Relaxed structures: amorphous SiO2/HfO2 with an oxide layer of 75% Ge and 25% Ga

Each slab has the added oxide between SiO2 below and HfO2 above. Learned potentials melted, quenched and relaxed it. DFT then relaxed only its middle, for up to 12 steps.

A slab (Ga2Ge6Hf24O111Si24), relaxed in r2SCAN:
167
Lattice="10.5 0 0 0 10.5 0 0 0 29" pbc="T T F"
O 4.05 3.231 5.255
O 6.595 4.036 5.327
O 1.349 4.02 5.507
O 7.47 6.649 5.518
O 6.12 1.372 5.664
O 3.249 5.728 5.738
O 5.039 7.69 5.673
Si 5.555 2.891 5.839
O 9.084 4.483 5.926
O 6.96 9.418 5.875
Si 2.902 4.169 5.987
Si 7.578 5.099 6.092
Si 6.583 7.89 6.154
O 8.576 0.774 6.346
Si 0.034 3.964 6.492
Si 3.808 7.034 6.502
Si 7.029 0.372 6.6
O 2.605 8.134 6.611
O 0.534 10.145 6.844
O 0.008 2.388 6.879
Si 9.966 0.881 7.156
O 5.448 2.96 7.446
Si 1.488 8.949 7.497
O 2.979 3.756 7.579
O 6.995 5.216 7.627
O 0.316 5.029 7.683
O 6.71 7.757 7.778
O 4.504 6.445 7.876
O 0.514 7.755 8.053
O 6.599 0.377 8.225
Si 6.077 6.374 8.345
Si 4.164 3.02 8.403
O 2.411 9.719 8.583
O 9.461 0.794 8.686
Si 0.559 6.25 8.694
O 3.743 1.508 8.811
Si 7.956 0.284 9.229
O 2.067 6.26 9.384
Si 2.647 0.54 9.57
O 4.622 3.841 9.727
O 8.057 9.258 9.817
O 6.255 6.127 9.896
O 9.981 6.076 9.874
O 1.445 1.388 10.222
O 7.477 1.17 10.502
O 4.06 7.815 10.608
Si 2.805 6.752 10.742
O 3.32 10.37 10.872
O 0.265 3.831 11.138
Si 9.87 5.125 11.21
O 8.269 4.822 11.288
Si 7.03 5.845 11.275
Si 8.375 8.643 11.293
Ge 4.515 4.285 11.391
O 9.948 8.433 11.355
Si 4.221 9.209 11.452
O 5.682 9.924 11.474
O 3.241 5.426 11.575
O 7.531 7.324 11.729
O 1.798 7.544 11.707
Si 6.952 0.358 11.79
Hf 0.787 2.092 12.044
O 5.895 5.061 12.155
O 4.193 2.791 12.282
Si 0.349 7.574 12.379
O 8.021 9.808 12.391
O 10.259 6.076 12.497
O 9.433 1.782 12.557
O 6.676 1.519 12.925
O 3.838 8.863 12.984
O 1.228 0.335 13.054
Ge 5.109 2.054 13.555
O 1.627 3.225 13.578
O 0.369 8.342 13.797
Ga 8.428 2.255 13.913
Si 0.807 9.858 14.231
O 4.301 0.827 14.442
O 9.093 3.82 14.534
Ge 3.716 9.664 14.509
O 5.798 3.219 14.656
Si 2.039 3.532 15.071
O 10.088 10.476 15.143
O 2.121 9.623 15.204
O 3.505 4.274 15.296
O 7.761 1.469 15.446
O 4.757 8.716 15.516
Si 5.017 4.023 15.814
O 1.089 4.774 15.832
Ge 8.529 10.455 15.865
O 1.94 2.224 16
Ge 9.818 4.261 16.003
O 5.748 5.475 16.04
O 7.572 9.064 16.067
Ga 4.837 7.098 16.185
O 9.013 5.611 16.699
O 5.157 3.215 17.23
O 10.229 3.129 17.341
O 3.473 6.772 17.414
O 5.741 0.252 17.749
O 8.351 0.421 17.67
O 5.946 7.392 17.677
O 0.463 0.069 17.827
Hf 1.83 5.633 17.801
Hf 7.325 5.777 17.832
O 2.844 0.058 17.912
Hf 1.621 1.875 17.925
O 7.727 3.763 17.916
O 1.01 7.612 17.94
Hf 6.816 1.977 17.984
O 2.607 3.797 18.002
O 8.402 7.521 18.119
Hf 6.997 9.114 18.076
Ge 1.573 9.257 18.473
O 0.275 5.37 19.072
O 5.518 5.363 19.146
Hf 4.227 3.728 19.232
Hf 9.412 3.694 19.196
Hf 4.354 0.234 19.262
Hf 9.589 0.33 19.344
Hf 4.45 7.144 19.272
Hf 9.869 7.221 19.343
O 0.222 2.088 19.497
O 5.479 2.089 19.486
O 5.416 8.963 19.517
O 2.968 1.95 19.663
O 8.15 1.981 19.682
O 8.312 5.529 19.696
O 2.958 5.651 19.691
O 2.905 8.849 19.672
O 0.239 9.086 19.773
O 8.117 9.351 19.765
O 4.093 0.283 21.382
O 9.342 0.284 21.376
O 4.091 3.78 21.383
O 9.34 3.781 21.378
O 4.088 7.278 21.377
O 9.338 7.279 21.371
O 1.563 0.283 21.576
O 6.811 0.279 21.573
O 1.561 3.781 21.577
O 6.81 3.778 21.576
O 1.557 7.281 21.566
O 6.808 7.28 21.565
Hf 2.677 2.032 21.867
Hf 7.926 2.03 21.86
Hf 2.674 5.532 21.861
Hf 7.924 5.53 21.855
Hf 2.675 9.03 21.858
Hf 7.924 9.029 21.853
Hf 0.088 0.279 22.964
Hf 5.339 0.277 22.967
Hf 0.086 3.78 22.966
Hf 5.338 3.779 22.968
Hf 0.085 7.28 22.958
Hf 5.338 7.277 22.961
O 4.04 2.033 23.347
O 9.289 2.032 23.338
O 4.039 5.533 23.338
O 9.287 5.535 23.334
O 4.041 9.028 23.333
O 9.29 9.031 23.328
O 1.231 2.031 23.39
O 6.483 2.027 23.387
O 1.23 5.533 23.384
O 6.482 5.531 23.382
O 1.232 9.027 23.383
O 6.484 9.026 23.383

A slab (Ga2Ge6Hf24O111Si24), relaxed in r2SCAN:
167
Lattice="10.5 0 0 0 10.5 0 0 0 29" pbc="T T F"
O 5.556 5.339 5.339
O 2.915 6.08 5.366
O 3.831 10.454 5.378
O 4.749 7.971 5.459
O 6.627 9.704 5.482
O 1.243 9.675 5.613
Si 4.431 6.442 5.844
O 7.293 3.114 5.891
O 9.223 9.119 5.881
Si 5.069 9.499 5.918
O 1.045 4.351 6
O 0.517 7.113 5.998
Si 2.395 0.167 6.176
O 1.891 1.73 6.231
O 9.864 2.401 6.302
Si 6.113 4.17 6.337
Si 1.555 5.878 6.255
Si 0.204 8.68 6.389
Si 7.862 9.688 6.559
Si 0.844 2.901 6.736
O 4.822 3.277 6.809
Si 8.362 2.306 6.868
O 8.015 0.734 7.047
O 4.457 6.346 7.458
O 5.171 9.845 7.517
O 6.718 4.893 7.676
O 2.683 10.059 7.663
O 1.917 5.953 7.836
O 7.599 8.615 7.774
O 0.293 8.938 7.996
O 8.348 3.036 8.339
O 0.941 3.118 8.349
Si 4.509 2.993 8.389
Si 3.371 5.82 8.521
Si 4.021 10.445 8.499
O 3.85 1.557 8.588
Si 7.117 3.914 8.92
O 3.652 4.265 8.938
O 0.627 0.81 9.245
O 5.884 2.92 9.22
Si 7.351 8.306 9.368
Si 0.663 9.692 9.386
O 5.861 7.709 9.598
Si 0.849 2.329 9.76
O 3.413 6.729 9.804
O 8.361 7.14 9.922
O 4.253 10.072 10.032
O 1.972 9.055 10.103
O 7.476 4.528 10.347
O 7.529 9.556 10.431
O 10.048 9.437 10.479
Si 4.765 7.086 10.596
O 10.213 3.109 10.673
O 2.142 2.294 10.762
Si 3.236 9.348 11.063
O 5.256 5.71 11.247
O 10.02 5.739 11.414
Si 8.762 6.76 11.467
Si 8.811 9.565 11.472
O 4.155 8.14 11.642
Si 6.606 4.939 11.656
Si 10.33 4.218 11.876
O 7.589 6.019 12.332
O 8.902 8.15 12.282
Si 2.052 2.661 12.36
O 1.361 4.153 12.425
O 2.748 10.122 12.392
O 8.903 0.284 12.514
O 6.181 3.682 12.569
O 3.534 2.713 12.999
O 1.063 1.654 13.126
O 9.322 3.782 13.117
Ga 10.117 0.824 13.713
Ge 4.834 3.626 13.682
O 4.395 5.296 13.979
Ge 2.531 9.404 13.97
O 0.977 8.558 14.064
O 3.794 8.218 14.213
O 9.913 6.214 14.429
Ge 9.091 4.676 14.615
O 7.419 5.113 14.937
Ge 3.709 6.615 14.874
O 2.627 0.15 15.143
O 5.348 2.86 15.148
Ge 0.637 7.208 15.165
O 10.026 0.586 15.445
O 2.088 6.216 15.35
O 7.062 8.338 15.382
O 9.542 3.758 16.011
Ga 6.16 1.597 16.103
Hf 6.912 6.489 16.172
O 4.857 6.882 16.174
O 5.166 10.432 16.163
O 7.544 0.342 16.337
Si 6.559 9.521 16.339
O 0.135 7.849 16.681
Hf 3.215 0.259 17.003
Hf 9.932 0.289 17.347
O 8.45 6.194 17.519
O 3.185 2.252 17.566
O 1.321 10.14 17.575
O 5.995 2.396 17.739
O 5.981 5.511 17.839
O 6.378 8.708 17.784
O 3.5 8.894 17.79
O 0.251 2.122 17.935
Hf 9.903 3.929 17.97
O 3.392 5.51 17.95
O 0.42 5.641 18.039
Ge 9.812 7.317 18.238
O 9.135 9.03 18.158
Hf 4.432 3.774 18.263
Hf 4.503 7.25 18.286
O 8.422 0.713 18.9
O 8.266 3.825 19.093
O 3.128 0.421 19.35
Hf 1.809 1.99 19.372
Hf 7.054 2.032 19.426
Hf 1.939 5.566 19.413
Hf 7.255 5.662 19.411
Hf 2.028 9.218 19.39
Hf 7.51 9.252 19.431
O 0.556 7.539 19.615
O 3.045 3.73 19.684
O 3.053 7.319 19.707
O 8.441 7.289 19.708
O 0.554 3.85 19.835
O 5.835 7.251 19.848
O 0.627 0.299 19.935
O 6.095 0.286 19.879
O 5.774 3.843 19.864
O 1.753 2.089 21.505
O 7.003 2.089 21.503
O 1.754 5.589 21.507
O 7.004 5.59 21.504
O 1.757 9.084 21.509
O 7.005 9.087 21.505
O 4.477 2.097 21.698
O 9.726 2.088 21.697
O 4.475 5.599 21.7
O 9.727 5.592 21.701
O 4.477 9.094 21.7
O 9.728 9.088 21.7
Hf 0.342 0.339 21.987
Hf 5.592 0.345 21.986
Hf 0.342 3.84 21.987
Hf 5.591 3.848 21.986
Hf 0.346 7.34 21.992
Hf 5.594 7.346 21.989
Hf 3.006 2.095 23.088
Hf 8.254 2.088 23.087
Hf 3.006 5.596 23.092
Hf 8.257 5.59 23.089
Hf 3.009 9.093 23.093
Hf 8.258 9.088 23.089
O 1.711 0.345 23.462
O 4.152 0.346 23.511
O 6.959 0.343 23.461
O 9.402 0.339 23.511
O 1.71 3.845 23.462
O 4.153 3.847 23.512
O 6.96 3.844 23.461
O 9.402 3.837 23.51
O 1.715 7.34 23.468
O 4.158 7.347 23.519
O 6.965 7.341 23.463
O 9.406 7.341 23.517

A slab (Ga2Ge6Hf24O111Si24), relaxed in r2SCAN:
167
Lattice="10.5 0 0 0 10.5 0 0 0 29" pbc="T T F"
O 7.792 6.409 5.34
O 5.131 6.697 5.449
O 9.318 0.576 5.454
O 4.4 3.028 5.531
O 6.5 4.325 5.493
O 0.735 9.336 5.478
O 9.634 3.344 5.624
O 1.735 3.892 5.716
O 2.828 7.731 5.738
O 7.236 1.981 5.779
O 10.344 5.91 5.832
Si 6.416 5.857 5.915
Si 8.843 1.992 6.114
Si 5.953 2.95 6.095
O 9.013 8.357 6.094
Si 0.259 4.372 6.235
Si 9.833 9.723 6.19
Si 9.035 6.769 6.296
Si 2.049 9.017 6.335
Si 3.193 3.701 6.444
O 2.794 10.474 6.443
Si 3.943 6.858 6.551
O 3.531 5.275 6.925
O 6.294 5.914 7.544
O 3.059 2.506 7.566
O 9.304 1.963 7.683
O 5.747 2.725 7.684
Si 2.815 0.906 7.796
O 4.352 7.884 7.787
O 1.593 8.544 7.818
O 9.842 10.011 7.79
O 0.318 4.396 7.862
O 8.743 6.346 7.869
Si 10.226 0.905 8.517
O 1.346 0.961 8.486
Si 7.461 5.685 8.646
O 3.918 0.04 8.681
O 7.516 4.09 8.963
Si 6.108 3.318 9.124
Si 4.16 8.925 9.053
Si 1.01 4.963 9.195
O 2.526 4.426 9.294
O 0.98 6.567 9.33
Si 1.426 8.112 9.38
O 5.079 4.454 9.724
O 2.925 8.346 9.93
O 7.325 6.552 9.982
O 9.667 0.613 10.054
O 6.132 2.05 10.103
O 5.37 8.876 10.162
O 0.227 4.289 10.411
Si 3.626 4.256 10.445
O 0.48 8.936 10.393
Si 9.741 9.783 11.036
O 3.758 2.769 11.073
O 8.51 8.682 11.079
Si 8.103 7.114 11.285
Si 5.116 1.924 11.373
O 4.609 0.432 11.546
O 3.16 5.298 11.615
O 9.43 6.238 11.596
Si 5.069 9.391 11.678
Si 10.012 4.736 11.773
O 8.865 3.594 11.888
O 7.077 6.773 12.49
O 6.001 2.53 12.585
O 3.934 8.578 12.574
O 9.874 10.31 12.589
O 6.197 9.392 12.912
Ge 7.63 3.012 12.974
O 0.641 4.808 12.956
Ge 2.408 4.934 13.137
O 4.927 5.638 13.649
O 2.865 3.316 13.667
Si 6.542 5.816 13.671
O 8.317 1.656 13.775
Si 9.681 0.783 13.902
O 0.498 1.755 13.904
O 7.367 4.447 13.889
Ge 4.832 9.064 14.045
O 4.205 0.124 14.557
O 2.482 6.03 14.554
Ge 1.738 2.575 14.777
O 6.675 6.569 15.099
O 9.545 0.162 15.392
O 9.568 5.725 15.418
Hf 4.434 6.072 15.544
O 4.755 8.152 15.519
O 1.36 3.888 15.873
Ge 3.281 0.066 16.027
Hf 0.839 5.913 15.998
O 2.479 1.635 16.055
O 5.366 4.434 16.114
Ga 8.118 6.574 16.209
O 9.129 8.132 16.166
O 2.103 9.345 16.273
Ge 9.024 9.708 16.782
O 3.165 5.424 17.212
O 4.442 0.049 17.381
O 0.92 7.279 17.545
O 7.796 4.988 17.558
O 7.009 7.381 17.62
O 7.438 10.112 17.595
O 7.508 2.41 17.764
Hf 5.86 3.656 17.768
O 0.258 4.912 17.753
O 0.421 2.407 17.917
Hf 2.155 3.624 17.91
O 4.01 2.733 17.954
O 3.908 7.838 17.968
Ga 2.148 8.632 17.991
Hf 5.689 8.83 18.059
Hf 9.211 3.581 18.237
O 10.003 10.16 18.181
O 2.26 10.26 18.987
O 5.553 5.098 19.102
Hf 0.566 0.928 19.25
Hf 3.981 1.048 19.195
Hf 7.32 0.984 19.222
Hf 3.778 6.215 19.203
Hf 7.457 6.247 19.258
Hf 0.374 6.268 19.296
O 2.177 4.933 19.481
O 5.672 10.242 19.516
O 9.147 1.987 19.72
O 2.233 2.202 19.698
O 5.772 2.247 19.679
O 9.142 4.832 19.729
O 9.168 7.408 19.67
O 2.098 7.519 19.754
O 5.749 7.553 19.753
O 0.434 1.059 21.381
O 3.931 1.06 21.381
O 7.432 1.061 21.382
O 0.434 6.311 21.372
O 3.934 6.312 21.372
O 7.435 6.312 21.374
O 0.434 3.586 21.57
O 3.931 3.586 21.568
O 7.433 3.588 21.57
O 0.433 8.838 21.57
O 3.939 8.839 21.569
O 7.437 8.84 21.567
Hf 2.182 2.469 21.863
Hf 5.681 2.472 21.86
Hf 9.182 2.471 21.861
Hf 2.186 7.723 21.853
Hf 5.687 7.723 21.854
Hf 9.184 7.722 21.856
Hf 0.435 5.059 22.958
Hf 3.933 5.059 22.956
Hf 7.434 5.059 22.958
Hf 0.434 10.306 22.964
Hf 3.936 10.306 22.963
Hf 7.436 10.307 22.964
O 2.182 1.099 23.338
O 5.679 1.104 23.336
O 9.186 1.102 23.336
O 2.183 6.352 23.325
O 5.684 6.354 23.328
O 9.187 6.352 23.33
O 2.184 3.909 23.387
O 5.682 3.913 23.382
O 9.183 3.911 23.385
O 2.187 9.157 23.383
O 5.689 9.16 23.385
O 9.182 9.158 23.388

A slab (Ga2Ge6Hf24O111Si24), relaxed in r2SCAN:
167
Lattice="10.5 0 0 0 10.5 0 0 0 29" pbc="T T F"
O 3.676 7.601 5.266
O 3.082 10.198 5.4
O 5.307 5.463 5.481
O 2.122 2.226 5.563
O 2.661 4.949 5.557
O 0.123 4.007 5.758
O 5.762 9.239 5.773
Si 3.829 6.07 5.863
Si 4.127 9.036 5.945
O 0.396 0.261 5.991
O 7.866 4.524 6.015
O 7.292 7.121 6.006
Si 1.979 0.696 6.139
O 8.884 2.026 6.116
Si 1.704 3.715 6.12
O 8.358 9.813 6.07
Si 9.169 3.607 6.44
Si 6.698 5.622 6.362
Si 7.172 8.71 6.439
Si 9.377 0.523 6.568
O 3.804 6.419 7.446
O 4.008 9.13 7.562
O 2.336 0.606 7.734
O 1.901 3.538 7.722
O 6.119 5.39 7.914
O 9.402 3.874 8.025
O 7.287 8.563 8.073
O 9.405 0.626 8.195
O 8.967 6.445 8.309
Si 4.685 5.792 8.637
Si 3.455 10.267 8.557
Si 9.754 5.168 8.93
O 0.86 5.498 8.982
Si 8.414 7.812 8.983
O 4.608 0.813 9.08
Si 2.023 4.356 9.116
O 3.613 4.72 9.277
O 9.689 8.778 9.257
Si 9.459 10.345 9.645
O 5.148 6.755 9.841
O 2.788 9.562 9.882
O 7.686 7.348 10.364
O 1.456 3.621 10.453
O 9.47 4.812 10.467
O 0.065 0.497 10.662
Si 4.723 1.198 10.657
O 8.122 10.196 10.652
Si 6.413 6.489 10.84
O 6.693 4.869 10.906
O 5.708 2.41 10.985
O 3.162 1.318 11.211
Si 0.161 4.116 11.344
Si 3.213 10.156 11.345
O 4.876 10.211 11.376
Si 5.848 3.802 11.804
O 9.958 2.779 11.907
Si 10.345 1.249 12.112
O 4.409 4.521 12.102
O 5.949 6.944 12.327
Si 8.176 9.886 12.267
O 0.546 5.09 12.543
O 2.469 9.532 12.591
O 3.145 6.909 12.699
O 8.942 8.507 12.751
O 9.088 0.573 12.869
Ge 4.588 6.036 12.982
O 6.805 9.963 13.094
O 1.023 1.103 13.198
O 6.482 3.525 13.285
Ge 2.469 8.184 13.663
O 0.789 7.709 13.778
Si 9.745 8.068 14.081
Hf 0.629 5.101 14.508
O 5.047 5.623 14.617
Si 6.473 10.285 14.64
O 5.028 0.47 14.716
Si 1.15 1.683 14.709
O 1.235 3.266 14.664
O 9.315 6.6 14.692
Ge 5.665 3.975 14.796
O 4.152 3.117 15.09
O 3.194 8.423 15.212
O 7.584 0.806 15.286
O 2.232 5.762 15.271
O 9.695 9.169 15.286
O 2.42 0.953 15.395
O 6.567 8.972 15.547
O 10.344 1.368 15.645
Ge 4.036 1.483 15.695
Ge 9.092 0.228 15.875
O 6.733 3.546 16.064
O 9.914 4.686 16.16
Ge 8.716 6.008 16.349
O 7.013 6.301 16.277
Ga 2.877 6.993 16.334
Hf 6.083 7.886 17.096
O 4.355 1.687 17.42
O 4.415 6.856 17.365
O 9.134 7.33 17.511
O 8.986 10.252 17.596
O 1.68 7.539 17.726
O 1.454 2.328 17.861
O 8.601 2.409 17.862
Hf 6.883 3.613 18.03
O 1.613 4.798 17.993
O 8.458 4.952 18.02
O 4.819 9.448 17.993
O 4.963 4.405 18.081
O 1.6 9.981 18.053
Hf 10.303 3.553 18.162
Hf 10.441 8.8 18.205
Hf 3.181 3.408 18.282
Ga 3.126 8.828 18.56
O 6.677 7.25 18.971
O 6.539 2.014 19.208
Hf 5.042 0.598 19.308
Hf 8.467 0.943 19.343
Hf 1.494 0.985 19.433
Hf 4.953 5.997 19.396
Hf 1.553 6.178 19.44
Hf 8.505 6.322 19.47
O 3.294 2.063 19.699
O 10.238 2.088 19.679
O 3.315 7.314 19.68
O 10.344 7.408 19.686
O 10.241 4.848 19.819
O 10.168 10.046 19.831
O 3.24 4.793 19.901
O 6.778 4.873 19.888
O 3.242 10.094 19.948
O 6.822 10.139 19.851
O 1.506 0.725 21.528
O 5.006 0.728 21.522
O 8.496 0.727 21.524
O 1.508 5.977 21.532
O 5.01 5.979 21.534
O 8.499 5.978 21.536
O 1.51 3.448 21.721
O 5.007 3.451 21.726
O 8.505 3.451 21.724
O 1.509 8.698 21.723
O 5.011 8.697 21.727
O 8.508 8.697 21.724
Hf 3.259 4.564 22.014
Hf 6.756 4.567 22.017
Hf 10.258 4.564 22.013
Hf 3.261 9.811 22.007
Hf 6.758 9.813 22.008
Hf 10.257 9.812 22.009
Hf 1.508 1.975 23.111
Hf 5.006 1.973 23.11
Hf 8.504 1.977 23.11
Hf 1.509 7.227 23.115
Hf 5.01 7.226 23.12
Hf 8.507 7.228 23.119
O 3.26 0.677 23.48
O 6.753 0.68 23.482
O 10.25 0.68 23.48
O 3.255 3.12 23.54
O 6.756 3.122 23.54
O 10.259 3.121 23.533
O 3.258 5.93 23.489
O 6.755 5.931 23.498
O 10.259 5.93 23.487
O 3.259 8.372 23.538
O 6.761 8.375 23.542
O 10.258 8.373 23.538

A slab (Ga2Ge6Hf24O111Si24), relaxed in r2SCAN:
167
Lattice="10.5 0 0 0 10.5 0 0 0 29" pbc="T T F"
O 2.317 4.683 5.156
O 4.77 3.497 5.35
O 10.159 4.002 5.319
O 4.715 6.122 5.427
O 7.372 3.883 5.708
Si 3.841 4.795 5.749
O 1.594 2.268 5.93
Si 1.159 3.825 5.945
O 6.919 7.622 5.96
O 6.469 1.469 6.182
Si 6.066 3.047 6.233
O 2.811 0.039 6.302
Si 8.874 3.632 6.27
O 8.157 9.908 6.303
Si 5.41 7.195 6.437
O 4.389 8.449 6.505
O 8.982 2.022 6.564
O 9.612 7.793 6.717
Si 8.081 8.376 6.844
Si 7.846 0.887 6.859
Si 2.26 1.358 7.079
Si 3.17 9.232 7.196
O 3.602 4.779 7.348
O 1.856 8.238 7.362
O 1.033 4.197 7.532
O 8.996 4.578 7.593
O 5.712 3.369 7.805
Si 0.318 7.854 7.838
O 3.384 2.216 7.891
O 5.585 6.609 7.952
O 1.217 0.791 8.181
Si 4.162 3.597 8.29
O 7.768 0.681 8.445
Si 10.361 4.846 8.445
O 7.567 8.204 8.404
O 0.245 6.421 8.611
O 3.718 9.927 8.572
O 10.392 9.069 8.814
Si 6.748 6.93 9.081
Si 0.491 10.46 9.398
O 7.433 5.497 9.557
O 3.974 4.026 9.832
O 10.37 4.16 9.878
Si 8.068 1.039 9.966
O 9.705 0.722 10.119
Si 3.384 10.21 10.138
O 7.673 2.637 10.252
O 6.312 7.69 10.431
O 1.763 10.027 10.363
O 3.696 1.188 10.737
Si 7.419 4.247 10.668
O 7.049 10.469 10.703
O 4.487 9.336 10.957
Si 6.113 9.151 11.104
Si 4.371 4.313 11.388
O 5.984 4.47 11.379
Si 10.235 4.242 11.485
O 8.64 4.512 11.738
O 0.324 2.827 12.014
O 0.605 5.436 12.149
O 3.414 5.444 12.096
Si 3.819 1.537 12.327
O 4.062 3.109 12.393
O 6.533 8.934 12.65
O 5.112 0.869 13.009
O 2.356 1.325 13.033
Ge 2.008 5.28 13.202
Si 1.078 2.283 13.353
Ge 6.215 10.229 13.761
O 6.557 5.455 14.026
O 10.478 1.415 14.149
O 1.582 3.706 14.105
O 7.727 0.522 14.156
O 2.042 6.518 14.38
Ge 8.118 5.506 14.849
O 9.35 4.326 14.916
O 9 7.013 14.856
O 5.172 9.466 14.896
Ge 9.204 0.7 15.1
Si 5.596 5.312 15.38
O 4.925 3.845 15.486
O 9.843 9.61 15.606
O 4.531 6.418 15.738
O 3.714 1.394 15.779
Ga 2.737 6.758 16.073
Ge 8.83 8.254 16.057
O 7.258 8.826 16.345
Hf 4.043 10.017 16.319
O 8.944 1.881 16.364
Si 4.672 2.535 16.408
Hf 0.154 3.872 16.395
O 7.021 5.382 16.359
O 1.181 2.295 16.536
O 6.082 1.776 16.662
O 2.541 8.607 16.651
O 1.412 5.52 16.879
O 3.877 3.018 17.807
O 8.953 7.419 17.762
O 5.39 9.867 17.794
Hf 7.612 2.022 17.908
O 9.123 3.917 17.912
O 0.701 0.084 18.114
O 3.162 0.17 18.189
O 3.191 6.69 18.178
O 8.248 0.104 18.304
Hf 1.918 1.781 18.314
O 6.158 7.073 18.275
O 6.44 3.644 18.353
Hf 7.061 8.906 18.369
Ga 1.963 9.129 18.445
Hf 7.22 5.396 18.488
O 1.294 3.747 18.598
Ge 2.034 5.403 18.668
Hf 9.819 0.135 19.579
O 5.854 1.598 19.589
Hf 4.812 3.379 19.65
O 0.572 5.753 19.642
O 0.526 8.705 19.606
Hf 4.601 0.044 19.654
Hf 10.041 3.638 19.732
Hf 4.626 7.08 19.652
Hf 9.751 7.246 19.669
O 0.511 1.823 19.858
O 8.574 2.073 19.921
O 5.707 5.316 19.93
O 3.175 8.78 19.974
O 5.74 8.851 20.031
O 3.284 1.881 20.11
O 3.188 5.11 20.06
O 8.534 5.412 20.055
O 8.444 8.809 20.099
O 4.357 0.09 21.741
O 9.608 0.083 21.749
O 4.355 3.591 21.745
O 9.606 3.589 21.748
O 4.351 7.099 21.743
O 9.603 7.088 21.747
O 1.831 0.091 21.936
O 7.083 0.089 21.941
O 1.83 3.592 21.937
O 7.082 3.59 21.942
O 1.826 7.092 21.936
O 7.078 7.09 21.939
Hf 2.948 1.841 22.226
Hf 8.198 1.839 22.234
Hf 2.944 5.343 22.227
Hf 8.194 5.342 22.233
Hf 2.947 8.841 22.225
Hf 8.196 8.84 22.232
Hf 0.365 0.087 23.328
Hf 5.61 0.088 23.326
Hf 0.362 3.589 23.329
Hf 5.61 3.589 23.329
Hf 0.36 7.09 23.329
Hf 5.607 7.091 23.327
O 1.511 1.838 23.749
O 4.319 1.842 23.698
O 9.571 1.841 23.704
O 4.315 5.345 23.698
O 9.569 5.342 23.703
O 4.318 8.846 23.698
O 9.569 8.839 23.705
O 6.759 1.839 23.755
O 1.509 5.34 23.752
O 6.756 5.34 23.755
O 1.511 8.84 23.752
O 6.758 8.838 23.754
